Relaxed structures from a DFT study of S on W's site in free-standing monolayer WSSe (Janus 2H)

They can include metastable forms and reference structures, such as a clean host or a free molecule. Learned potentials proposed many of the starting structures, and made any amorphous part.

A slab (S37Se36W35, charge -2), relaxed in HSE06:
108
Lattice="19.3317 0 0 -9.6658 16.7417 0 0 0 19" pbc="T T F"
Se 0 1.898 7.859
Se 3.197 1.866 7.901
Se 6.437 1.856 7.874
Se 9.666 1.857 7.868
Se 12.895 1.855 7.874
Se 16.135 1.866 7.901
Se -1.605 4.65 7.878
Se 1.605 4.65 7.878
Se 4.828 4.644 7.873
Se 8.053 4.645 7.868
Se 11.279 4.644 7.868
Se 14.504 4.643 7.873
Se -3.22 7.441 7.859
Se 0 7.447 7.858
Se 3.22 7.442 7.859
Se 6.444 7.438 7.865
Se 9.666 7.438 7.867
Se 12.888 7.438 7.865
Se -4.829 10.227 7.864
Se -1.609 10.232 7.857
Se 1.61 10.232 7.857
Se 4.829 10.227 7.864
Se 8.057 10.237 7.874
Se 11.274 10.237 7.874
Se -6.428 13.009 7.873
Se -3.215 13.018 7.864
Se 0 13.02 7.858
Se 3.216 13.018 7.865
Se 6.428 13.009 7.873
Se 9.666 13.053 7.902
Se -7.998 15.81 7.883
Se -4.82 15.801 7.863
Se -1.608 15.81 7.865
Se 1.608 15.809 7.865
Se 4.82 15.801 7.863
Se 7.999 15.81 7.883
W 3.307 -0.001 9.595
W 16.024 -0.001 9.595
W -1.609 2.817 9.584
W 1.609 2.817 9.584
W 4.833 2.789 9.572
W 8.056 2.785 9.561
W 11.277 2.785 9.561
W 14.499 2.788 9.572
W -3.22 5.601 9.561
W 0 5.608 9.562
W 3.221 5.601 9.561
W 6.445 5.581 9.559
W 9.666 5.576 9.558
W 12.887 5.581 9.559
W -4.83 8.37 9.556
W -1.61 8.381 9.553
W 1.61 8.381 9.553
W 4.83 8.371 9.556
W 8.054 8.37 9.559
W 11.278 8.37 9.559
W -6.432 11.149 9.566
W 6.432 11.149 9.566
W -3.213 11.158 9.555
W 0 11.161 9.551
W 3.214 11.158 9.555
W 9.666 11.157 9.572
W -7.984 13.931 9.588
W -4.815 13.938 9.567
W -1.603 13.946 9.556
W 1.603 13.946 9.556
W 4.815 13.938 9.567
W 7.984 13.931 9.588
W -3.209 16.723 9.566
W 0 16.734 9.559
W 3.21 16.723 9.566
S 9.663 15.937 9.731
S 0 1.948 11.109
S 3.216 1.881 11.095
S 6.45 1.85 11.088
S 9.666 1.854 11.085
S 12.882 1.85 11.088
S 16.116 1.88 11.095
S 8.055 4.647 11.083
S 11.277 4.647 11.083
S -1.613 4.688 11.091
S 1.613 4.688 11.091
S 4.833 4.658 11.085
S 14.499 4.658 11.085
S 6.442 7.44 11.082
S 9.666 7.437 11.082
S 12.89 7.44 11.082
S -3.218 7.453 11.085
S 0 7.464 11.086
S 3.218 7.454 11.085
S -4.819 10.222 11.085
S -1.606 10.233 11.081
S 1.606 10.233 11.082
S 4.819 10.222 11.085
S 8.052 10.223 11.09
S 11.279 10.223 11.09
S -6.402 12.989 11.109
S -3.203 13.01 11.087
S 0 13.014 11.083
S 3.203 13.01 11.087
S 6.402 12.988 11.109
S 9.666 13.012 11.106
S -7.94 15.796 11.142
S -4.781 15.785 11.122
S -1.599 15.801 11.088
S 1.599 15.801 11.088
S 4.781 15.785 11.122
S 7.94 15.795 11.143

A slab (S37Se36W35, charge -2, net moment 2 μB), relaxed in HSE06:
108
Lattice="19.3317 0 0 -9.6658 16.7417 0 0 0 19" pbc="T T F"
Se -0.001 1.908 7.842
Se 6.438 1.86 7.845
Se 9.666 1.865 7.835
Se 12.894 1.861 7.846
Se 4.832 4.645 7.842
Se 14.5 4.645 7.843
Se -1.612 4.663 7.837
Se 1.612 4.664 7.837
Se 8.054 4.651 7.838
Se 11.277 4.651 7.838
Se -3.222 7.442 7.823
Se 0 7.446 7.82
Se 3.223 7.442 7.824
Se 6.447 7.441 7.838
Se 9.666 7.446 7.843
Se 12.884 7.441 7.837
Se -4.828 10.224 7.831
Se -1.608 10.227 7.816
Se 1.609 10.227 7.817
Se 4.829 10.224 7.833
Se -6.415 13.002 7.838
Se -3.207 13.011 7.826
Se 0.001 13.015 7.818
Se 3.209 13.012 7.829
Se 6.416 13.003 7.844
Se -4.799 15.795 7.843
Se -1.601 15.81 7.826
Se 1.602 15.81 7.827
Se 4.8 15.795 7.847
Se 3.198 1.855 7.887
Se 16.132 1.855 7.889
Se 8.06 10.245 7.855
Se 11.271 10.244 7.854
Se 9.665 13.055 7.907
Se -7.947 15.81 7.875
Se 7.953 15.812 7.886
W 4.835 2.794 9.545
W 8.056 2.791 9.53
W 11.275 2.791 9.53
W 14.496 2.794 9.546
W -3.225 5.605 9.528
W 0 5.611 9.523
W 3.225 5.605 9.528
W 6.445 5.582 9.53
W 9.666 5.58 9.53
W 12.886 5.583 9.53
W -4.825 8.369 9.523
W -1.61 8.379 9.514
W 1.61 8.378 9.515
W 4.826 8.369 9.524
W 8.052 8.374 9.535
W 11.28 8.374 9.534
W -6.421 11.146 9.54
W 6.421 11.146 9.544
W -3.206 11.152 9.518
W 0 11.156 9.511
W 3.207 11.152 9.52
W -4.796 13.923 9.538
W -1.596 13.944 9.517
W 1.596 13.944 9.519
W 4.796 13.923 9.542
W -3.19 16.727 9.533
W 0 16.738 9.522
W 3.189 16.728 9.535
W -1.594 2.841 9.553
W 1.593 2.841 9.552
W 9.666 11.156 9.559
W -7.922 13.931 9.587
W 7.924 13.932 9.593
S 9.669 15.723 9.648
W -6.344 16.725 9.583
W 6.343 16.727 9.588
S 0 1.926 11.022
S 0 7.464 11.048
S -1.601 10.228 11.045
S 1.6 10.228 11.046
S -0.001 13.008 11.045
S 3.211 1.877 11.063
S 6.454 1.854 11.058
S 9.665 1.857 11.052
S 12.876 1.855 11.059
S 16.119 1.88 11.066
S -1.615 4.706 11.062
S 1.615 4.705 11.062
S 4.833 4.662 11.057
S 8.055 4.651 11.055
S 11.276 4.651 11.055
S 14.498 4.663 11.058
S 6.438 7.441 11.054
S 9.666 7.44 11.056
S 12.894 7.442 11.053
S -3.215 7.456 11.052
S 3.215 7.455 11.052
S -4.807 10.216 11.054
S 4.807 10.215 11.056
S 8.046 10.225 11.069
S 11.287 10.225 11.067
S -6.361 12.968 11.103
S -3.185 13 11.054
S 3.183 12.999 11.057
S 6.362 12.968 11.108
S 9.668 13.015 11.086
S -4.746 15.774 11.085
S -1.588 15.798 11.053
S 1.587 15.798 11.054
S 4.744 15.775 11.089
S -7.837 15.76 11.177
S 7.832 15.763 11.184

A slab (S37Se36W35, charge -1, net moment 1 μB), relaxed in HSE06:
108
Lattice="19.3317 0 0 -9.6658 16.7417 0 0 0 19" pbc="T T F"
Se -7.767 15.646 7.578
Se -3.225 7.438 7.84
Se 3.226 7.447 7.834
Se 6.45 7.437 7.843
Se -0.003 7.452 7.835
Se -4.827 10.22 7.844
Se -1.607 10.226 7.827
Se 1.611 10.231 7.822
Se 4.83 10.224 7.834
Se -3.193 13.004 7.825
Se 0.006 13.02 7.827
Se 3.211 13.018 7.836
Se -1.598 15.812 7.843
Se 1.612 15.816 7.84
Se 3.134 1.827 7.941
Se 16.164 1.829 7.938
Se 6.42 1.857 7.861
Se 9.666 1.866 7.852
Se 12.908 1.862 7.869
Se 4.819 4.625 7.865
Se 8.052 4.647 7.851
Se 11.281 4.648 7.853
Se 14.508 4.632 7.869
Se -1.61 4.662 7.873
Se 1.607 4.689 7.853
Se 9.667 7.446 7.852
Se 12.882 7.438 7.853
Se 8.07 10.256 7.867
Se 11.267 10.254 7.863
Se -6.41 12.992 7.881
Se 6.408 13.006 7.854
Se 9.65 13.115 7.942
Se -4.79 15.796 7.88
Se 4.823 15.805 7.873
Se 0.011 1.896 7.953
Se 8.031 15.784 7.955
W 8.046 2.788 9.546
W 11.278 2.791 9.548
W 3.223 5.612 9.545
W 6.44 5.579 9.541
W 9.666 5.58 9.542
W 12.888 5.579 9.548
W -4.827 8.367 9.538
W -1.612 8.382 9.529
W 1.611 8.385 9.525
W 4.832 8.371 9.53
W 8.055 8.375 9.541
W 11.275 8.379 9.547
W 6.417 11.144 9.546
W -3.203 11.154 9.53
W 0.004 11.159 9.519
W 3.209 11.153 9.525
W -4.764 13.912 9.544
W -1.595 13.939 9.529
W 1.601 13.947 9.529
W 0.006 16.738 9.538
W 6.487 0.003 9.559
W 4.819 2.769 9.57
W 14.509 2.784 9.578
W -1.589 2.864 9.619
W 1.569 2.907 9.602
W -3.228 5.606 9.554
W 0.003 5.626 9.551
W 12.907 11.122 9.56
W 9.677 11.184 9.572
W 4.794 13.926 9.552
W 7.932 13.929 9.604
W -7.938 14.011 9.591
W -6.438 16.61 9.59
W 3.197 16.734 9.554
W 6.391 16.685 9.62
S -8.876 16.284 9.865
S 3.165 1.838 11.065
S 16.131 1.848 11.107
S 6.446 1.859 11.088
S 9.664 1.858 11.067
S 12.879 1.856 11.084
S 0.012 2.029 11.145
S -1.617 4.739 11.103
S 4.828 4.651 11.069
S 8.052 4.652 11.066
S 11.274 4.652 11.071
S 14.498 4.66 11.084
S 1.619 4.757 11.106
S 6.441 7.442 11.062
S 9.663 7.442 11.067
S 12.888 7.443 11.067
S -3.219 7.462 11.07
S 0.001 7.484 11.066
S 3.222 7.468 11.062
S -4.802 10.212 11.069
S -1.597 10.233 11.056
S 1.605 10.234 11.054
S 4.809 10.216 11.062
S 8.052 10.234 11.07
S 11.278 10.23 11.089
S -6.36 12.963 11.076
S -3.171 12.992 11.076
S 0.005 13.009 11.055
S 3.185 12.999 11.066
S 6.355 12.96 11.107
S 9.656 13.082 11.067
S 7.912 15.717 11.148
S -4.741 15.769 11.075
S -1.579 15.795 11.069
S 1.593 15.798 11.07
S 4.753 15.773 11.103
S -7.723 15.62 11.422

A slab (S37Se36W35, charge +2), relaxed in rev-vdW-DF2:
108
Lattice="19.4273 0 0 -9.7137 16.8245 0 0 0 19" pbc="T T F"
Se 6.479 1.876 7.832
Se 9.715 1.877 7.809
Se 12.954 1.872 7.813
Se 16.223 1.857 7.849
Se -1.609 4.719 7.815
Se 1.638 4.685 7.841
Se 4.869 4.672 7.825
Se 8.105 4.677 7.808
Se 11.339 4.676 7.812
Se 14.575 4.668 7.82
Se -3.244 7.483 7.813
Se 0.003 7.488 7.811
Se 3.244 7.478 7.8
Se 6.488 7.475 7.801
Se 9.724 7.482 7.812
Se 12.952 7.48 7.81
Se -4.86 10.28 7.824
Se -1.627 10.284 7.802
Se 1.609 10.278 7.791
Se 4.851 10.269 7.792
Se 8.112 10.287 7.814
Se 11.329 10.294 7.842
Se -6.444 13.071 7.848
Se -3.238 13.089 7.828
Se -0.014 13.086 7.798
Se 3.21 13.074 7.787
Se 6.444 13.062 7.789
Se 7.955 15.82 7.779
Se -1.623 15.896 7.815
Se 1.595 15.892 7.803
Se 4.773 15.872 7.778
Se -0.027 1.933 7.945
Se 3.235 1.864 7.881
Se 9.711 13.126 7.906
Se -4.854 15.896 7.86
Se -8.098 15.818 7.967
W 9.709 0.007 9.53
W 12.922 0.002 9.527
W 8.108 2.815 9.534
W 11.335 2.803 9.528
W 14.574 2.794 9.536
W -3.238 5.618 9.536
W 0.012 5.635 9.545
W 3.259 5.633 9.542
W 6.492 5.615 9.528
W 9.72 5.611 9.527
W 12.956 5.614 9.53
W -1.621 8.423 9.526
W 1.627 8.42 9.519
W 4.861 8.409 9.514
W 8.097 8.413 9.526
W 11.341 8.408 9.538
W 14.567 8.409 9.534
W -3.231 11.21 9.536
W -0.003 11.215 9.516
W 3.224 11.207 9.508
W 6.466 11.189 9.518
W -1.612 14.024 9.532
W 1.602 14.015 9.514
W 4.82 14.005 9.504
W 6.399 16.736 9.493
W 3.307 0.001 9.63
W 6.498 0.006 9.553
W 4.881 2.821 9.565
W -1.643 2.926 9.595
W 1.662 2.883 9.615
W -6.465 11.206 9.561
W 9.704 11.218 9.567
W -8.008 13.942 9.635
W -4.835 14.017 9.569
W 7.98 13.969 9.58
S 0.703 0.423 9.741
S 8.038 15.825 10.978
S 16.206 1.828 11.053
S 6.509 1.884 11.094
S 9.721 1.876 11.076
S 12.948 1.87 11.077
S 4.884 4.703 11.089
S 8.109 4.684 11.075
S 11.337 4.675 11.069
S 14.565 4.67 11.076
S -1.622 4.771 11.122
S 1.651 4.756 11.117
S -3.24 7.488 11.074
S 0.007 7.512 11.074
S 3.25 7.504 11.072
S 6.48 7.483 11.067
S 9.714 7.475 11.072
S 12.956 7.473 11.082
S -4.841 10.263 11.087
S -1.609 10.283 11.074
S 1.616 10.285 11.06
S 4.838 10.271 11.057
S 8.078 10.265 11.084
S 11.331 10.264 11.095
S 6.383 13.02 11.082
S -3.206 13.073 11.089
S 0.002 13.078 11.067
S 3.213 13.07 11.055
S 9.689 13.094 11.111
S -4.784 15.885 11.132
S -1.598 15.889 11.085
S 1.602 15.88 11.066
S 4.8 15.856 11.071
S 3.295 1.909 11.161
S -0.04 2.08 11.205
S -6.392 13.028 11.15
S -7.949 15.765 11.222

A slab (S37Se36W35, charge +1, net moment 1 μB), relaxed in rev-vdW-DF2:
108
Lattice="19.4273 0 0 -9.7137 16.8245 0 0 0 19" pbc="T T F"
Se 6.468 1.869 7.835
Se 9.714 1.87 7.82
Se 12.959 1.868 7.836
Se 0 1.99 7.804
Se -1.631 4.72 7.809
Se 1.63 4.72 7.809
Se 4.857 4.665 7.825
Se 8.095 4.667 7.822
Se 11.333 4.666 7.822
Se 14.571 4.665 7.825
Se -3.245 7.49 7.809
Se 0 7.501 7.802
Se 3.245 7.49 7.809
Se 6.48 7.47 7.818
Se 9.714 7.468 7.82
Se 12.947 7.47 7.818
Se -4.859 10.276 7.818
Se -1.62 10.289 7.807
Se 1.62 10.289 7.807
Se 4.859 10.277 7.819
Se 8.099 10.274 7.837
Se 11.328 10.274 7.837
Se -6.469 13.066 7.85
Se -3.233 13.079 7.824
Se 0 13.088 7.811
Se 3.233 13.079 7.825
Se -4.824 15.868 7.838
Se -1.613 15.891 7.822
Se 1.613 15.891 7.823
Se 4.824 15.868 7.839
Se 3.211 1.856 7.881
Se 16.216 1.856 7.882
Se 6.469 13.067 7.851
Se 9.713 13.09 7.882
Se -8.02 15.892 7.937
Se 8.019 15.893 7.938
W 9.714 0.002 9.539
W 8.098 2.8 9.541
W 11.329 2.8 9.541
W -3.252 5.635 9.536
W 0 5.648 9.522
W 3.252 5.635 9.535
W 6.476 5.604 9.537
W 9.714 5.601 9.537
W 12.951 5.604 9.537
W -1.62 8.426 9.524
W 1.62 8.426 9.524
W 4.86 8.411 9.533
W 8.096 8.398 9.541
W 11.332 8.398 9.541
W 14.568 8.411 9.533
W -3.234 11.208 9.534
W 0 11.219 9.526
W 3.234 11.208 9.534
W -1.61 14.017 9.536
W 1.61 14.017 9.536
W 4.852 2.808 9.557
W 14.575 2.808 9.558
W -1.588 2.891 9.552
W 1.588 2.89 9.551
W 6.466 11.191 9.554
W 9.714 11.191 9.57
W 12.961 11.191 9.553
W -8.04 13.957 9.615
W -4.838 13.998 9.559
W 4.838 13.998 9.56
W 8.04 13.957 9.616
W -6.371 16.798 9.612
W -3.218 16.818 9.551
W 3.218 16.818 9.552
W 6.37 16.798 9.613
S 9.713 15.991 9.695
S 0 1.951 11.015
S 3.218 1.882 11.091
S 6.484 1.872 11.09
S 9.713 1.867 11.085
S 12.943 1.873 11.091
S 16.21 1.882 11.092
S 4.86 4.684 11.087
S 8.096 4.67 11.08
S 11.331 4.67 11.08
S 14.568 4.685 11.088
S -1.625 4.751 11.085
S 1.625 4.75 11.084
S -3.237 7.498 11.075
S 0 7.506 11.07
S 3.237 7.498 11.075
S 6.474 7.469 11.08
S 9.714 7.462 11.083
S 12.954 7.469 11.08
S -4.841 10.263 11.085
S -1.613 10.283 11.073
S 1.612 10.283 11.073
S 4.842 10.263 11.086
S 8.088 10.25 11.097
S 11.34 10.251 11.097
S -6.424 13.026 11.125
S 6.425 13.026 11.126
S -3.211 13.065 11.087
S 0 13.078 11.079
S 3.211 13.065 11.087
S -4.771 15.851 11.128
S -1.6 15.884 11.086
S 1.599 15.884 11.086
S 4.771 15.851 11.13
S 9.714 13.032 11.15
S -7.91 15.829 11.197
S 7.91 15.829 11.198

A slab (S37Se36W35), relaxed in rev-vdW-DF2:
108
Lattice="19.4273 0 0 -9.7137 16.8245 0 0 0 19" pbc="T T F"
Se 0 1.949 7.822
Se 6.472 1.87 7.837
Se 9.714 1.872 7.825
Se 12.955 1.87 7.836
Se -1.627 4.704 7.822
Se 1.627 4.704 7.822
Se 4.857 4.669 7.83
Se 8.095 4.67 7.826
Se 11.332 4.67 7.826
Se 14.57 4.669 7.83
Se -3.242 7.486 7.813
Se 0 7.492 7.808
Se 3.242 7.486 7.813
Se 6.479 7.473 7.825
Se 9.714 7.474 7.829
Se 12.948 7.473 7.825
Se -4.856 10.275 7.824
Se -1.618 10.284 7.811
Se 1.618 10.284 7.811
Se 4.856 10.275 7.824
Se 8.1 10.281 7.843
Se 11.327 10.281 7.843
Se -6.459 13.065 7.845
Se -3.229 13.078 7.825
Se 0 13.084 7.815
Se 3.229 13.078 7.825
Se 6.459 13.065 7.846
Se -4.824 15.873 7.846
Se -1.61 15.889 7.82
Se 1.61 15.889 7.82
Se 4.823 15.873 7.846
Se 3.222 1.865 7.873
Se 16.205 1.864 7.873
Se 9.714 13.102 7.892
Se -8.012 15.891 7.929
Se 8.012 15.891 7.929
W 8.097 2.803 9.543
W 11.33 2.803 9.543
W -3.249 5.636 9.54
W 0 5.643 9.529
W 3.249 5.636 9.54
W 6.478 5.606 9.542
W 9.714 5.604 9.542
W 12.95 5.606 9.541
W -4.855 8.41 9.537
W -1.619 8.422 9.529
W 1.619 8.422 9.529
W 4.855 8.41 9.537
W 8.094 8.404 9.546
W 11.333 8.404 9.546
W -3.229 11.208 9.537
W 0 11.216 9.529
W 3.229 11.208 9.537
W -1.609 14.017 9.537
W 1.609 14.017 9.537
W 0 16.823 9.539
W 4.856 2.808 9.557
W 14.571 2.808 9.558
W -1.595 2.857 9.553
W 1.595 2.857 9.553
W -6.463 11.195 9.556
W 6.463 11.195 9.557
W 9.714 11.198 9.573
W -8.01 13.971 9.612
W -4.832 13.994 9.559
W 4.832 13.994 9.559
W 8.01 13.971 9.613
W -6.382 16.82 9.607
W -3.206 16.817 9.55
W 3.206 16.817 9.55
W 6.382 16.819 9.608
S 9.713 15.946 9.679
S 0 1.922 11.009
S 3.23 1.891 11.1
S 6.486 1.869 11.089
S 9.714 1.868 11.084
S 12.941 1.869 11.09
S 16.197 1.891 11.099
S -1.625 4.734 11.083
S 1.625 4.734 11.083
S 4.859 4.686 11.087
S 8.096 4.672 11.084
S 11.331 4.672 11.084
S 14.569 4.686 11.087
S -3.234 7.495 11.081
S 0 7.502 11.076
S 3.234 7.495 11.081
S 6.472 7.472 11.083
S 9.714 7.467 11.086
S 12.955 7.472 11.082
S -4.838 10.265 11.087
S -1.611 10.281 11.076
S 1.611 10.281 11.077
S 4.838 10.265 11.087
S 8.087 10.26 11.1
S 11.34 10.26 11.1
S -6.412 13.028 11.13
S 6.412 13.028 11.13
S -3.208 13.066 11.089
S 0 13.078 11.079
S 3.208 13.066 11.089
S 9.714 13.053 11.137
S -4.773 15.859 11.116
S -1.597 15.881 11.088
S 1.597 15.881 11.088
S 4.772 15.859 11.116
S -7.902 15.834 11.191
S 7.901 15.834 11.192

A slab (S37Se36W35, charge -1, net moment 1 μB), relaxed in rev-vdW-DF2:
108
Lattice="19.4273 0 0 -9.7137 16.8245 0 0 0 19" pbc="T T F"
Se 0 1.922 7.832
Se 6.47 1.868 7.841
Se 9.714 1.87 7.832
Se 12.958 1.868 7.841
Se -1.62 4.687 7.836
Se 1.62 4.686 7.836
Se 4.855 4.668 7.838
Se 8.094 4.67 7.833
Se 11.334 4.67 7.833
Se 14.573 4.668 7.838
Se -3.238 7.481 7.822
Se 0 7.486 7.819
Se 3.238 7.481 7.822
Se 6.478 7.474 7.832
Se 9.714 7.475 7.835
Se 12.949 7.474 7.832
Se -4.854 10.276 7.829
Se -1.617 10.282 7.819
Se 1.617 10.282 7.819
Se 4.854 10.276 7.829
Se 8.099 10.285 7.845
Se 11.328 10.285 7.845
Se -6.459 13.069 7.845
Se -3.229 13.08 7.829
Se 0 13.084 7.82
Se 3.229 13.08 7.829
Se 6.459 13.069 7.845
Se -4.832 15.876 7.838
Se -1.612 15.889 7.827
Se 1.612 15.889 7.827
Se 4.832 15.876 7.839
Se 3.218 1.87 7.873
Se 16.21 1.87 7.874
Se 9.714 13.111 7.885
Se -8.022 15.894 7.887
Se 8.021 15.894 7.887
W 8.096 2.801 9.549
W 11.332 2.801 9.549
W -3.242 5.633 9.548
W 0 5.638 9.543
W 3.242 5.633 9.547
W 6.477 5.607 9.547
W 9.714 5.604 9.547
W 12.95 5.607 9.547
W -4.854 8.411 9.543
W -1.618 8.422 9.537
W 1.618 8.422 9.537
W 4.854 8.411 9.543
W 8.094 8.409 9.55
W 11.333 8.409 9.55
W -3.228 11.21 9.541
W 0 11.216 9.535
W 3.228 11.21 9.541
W -1.609 14.016 9.541
W 1.609 14.016 9.541
W 0 16.82 9.544
W -1.603 2.844 9.568
W 1.603 2.844 9.568
W 4.857 2.806 9.561
W 14.571 2.806 9.562
W -6.462 11.2 9.557
W 6.462 11.2 9.557
W 9.714 11.207 9.57
W -8.012 13.989 9.598
W -4.833 14.001 9.558
W 4.833 14.001 9.559
W 8.012 13.99 9.598
W -6.384 16.821 9.597
W -3.215 16.811 9.553
W 3.215 16.811 9.553
W 6.383 16.821 9.598
S 9.713 15.969 9.678
S 0 1.94 11.067
S 3.231 1.89 11.101
S 6.484 1.864 11.092
S 9.714 1.865 11.088
S 12.943 1.864 11.092
S 16.197 1.89 11.102
S -1.624 4.724 11.093
S 1.624 4.723 11.093
S 4.858 4.683 11.091
S 8.095 4.671 11.088
S 11.332 4.671 11.088
S 14.57 4.683 11.091
S -3.234 7.493 11.087
S 0 7.501 11.085
S 3.234 7.493 11.087
S 6.472 7.475 11.087
S 9.714 7.471 11.089
S 12.955 7.475 11.087
S -4.839 10.269 11.089
S -1.612 10.282 11.082
S 1.612 10.282 11.082
S 4.839 10.269 11.089
S 8.089 10.269 11.099
S 11.338 10.269 11.099
S -6.42 13.04 11.123
S 6.42 13.04 11.123
S -3.212 13.07 11.091
S 0 13.078 11.084
S 3.212 13.07 11.091
S 9.714 13.069 11.123
S -4.786 15.861 11.123
S -1.601 15.88 11.091
S 1.601 15.88 11.091
S 4.785 15.86 11.124
S -7.926 15.85 11.18
S 7.926 15.85 11.181

A slab (S37Se36W35, charge -2), relaxed in rev-vdW-DF2:
108
Lattice="19.4273 0 0 -9.7137 16.8245 0 0 0 19" pbc="T T F"
Se -7.802 15.721 7.549
Se 1.611 4.704 7.848
Se -3.238 7.47 7.84
Se -0.004 7.482 7.84
Se 3.238 7.483 7.841
Se -4.846 10.267 7.842
Se -1.611 10.273 7.83
Se 1.62 10.281 7.828
Se 4.852 10.279 7.841
Se -3.203 13.066 7.822
Se 0.011 13.082 7.829
Se 3.232 13.087 7.84
Se 6.445 13.077 7.848
Se -1.601 15.888 7.84
Se 1.625 15.893 7.838
Se 3.151 1.83 7.931
Se 6.449 1.867 7.862
Se 9.711 1.875 7.854
Se 12.963 1.872 7.866
Se 16.215 1.854 7.907
Se -1.618 4.663 7.876
Se 4.837 4.651 7.868
Se 8.087 4.672 7.858
Se 11.332 4.674 7.856
Se 14.574 4.663 7.867
Se 6.477 7.477 7.852
Se 9.711 7.486 7.858
Se 12.945 7.478 7.855
Se 8.105 10.31 7.869
Se 11.321 10.306 7.863
Se -6.436 13.051 7.867
Se 9.704 13.181 7.932
Se -4.807 15.873 7.867
Se 4.866 15.893 7.876
Se 0.007 1.862 7.956
Se 8.104 15.887 7.955
W 0.004 11.214 9.544
W -1.6 14.007 9.549
W 6.522 -0.002 9.576
W -1.635 2.835 9.629
W 4.837 2.783 9.588
W 8.084 2.8 9.569
W 11.329 2.805 9.57
W 14.573 2.802 9.593
W 1.554 2.911 9.61
W -3.239 5.633 9.573
W 0.004 5.644 9.573
W 3.232 5.636 9.57
W 6.466 5.606 9.568
W 9.71 5.61 9.568
W 12.949 5.61 9.57
W -4.846 8.408 9.56
W -1.62 8.42 9.553
W 1.615 8.426 9.552
W 4.85 8.416 9.559
W 8.092 8.422 9.568
W 11.331 8.424 9.571
W -6.451 11.177 9.577
W -3.217 11.207 9.55
W 3.225 11.213 9.551
W 6.448 11.208 9.57
W 9.723 11.244 9.589
W -4.787 13.98 9.556
W 1.612 14.018 9.553
W 4.827 13.999 9.573
W 7.969 14.024 9.611
W -7.97 14.078 9.594
W -6.464 16.688 9.593
W 0.009 16.818 9.559
W 3.216 16.813 9.572
W 6.442 16.823 9.629
S -8.942 16.378 9.847
S 3.173 1.83 11.084
S 6.471 1.864 11.12
S 9.709 1.865 11.103
S 12.939 1.864 11.114
S -0.003 1.988 11.146
S -1.628 4.735 11.129
S 4.843 4.67 11.107
S 8.088 4.674 11.106
S 11.328 4.676 11.109
S 14.569 4.687 11.115
S 1.621 4.763 11.144
S -3.233 7.494 11.109
S -0.003 7.512 11.105
S 3.233 7.502 11.103
S 6.469 7.481 11.103
S 9.71 7.483 11.106
S 12.953 7.483 11.104
S -4.823 10.263 11.105
S -1.605 10.282 11.094
S 1.612 10.286 11.096
S 4.833 10.273 11.103
S 8.091 10.295 11.108
S 11.334 10.289 11.121
S -6.392 13.03 11.103
S 6.398 13.039 11.144
S -3.189 13.058 11.109
S 0.007 13.074 11.094
S 3.206 13.071 11.105
S 9.715 13.162 11.086
S -4.766 15.846 11.102
S 7.99 15.833 11.147
S -1.586 15.871 11.104
S 1.607 15.878 11.108
S 4.799 15.867 11.129
S 16.18 1.875 11.156
S -7.751 15.692 11.451
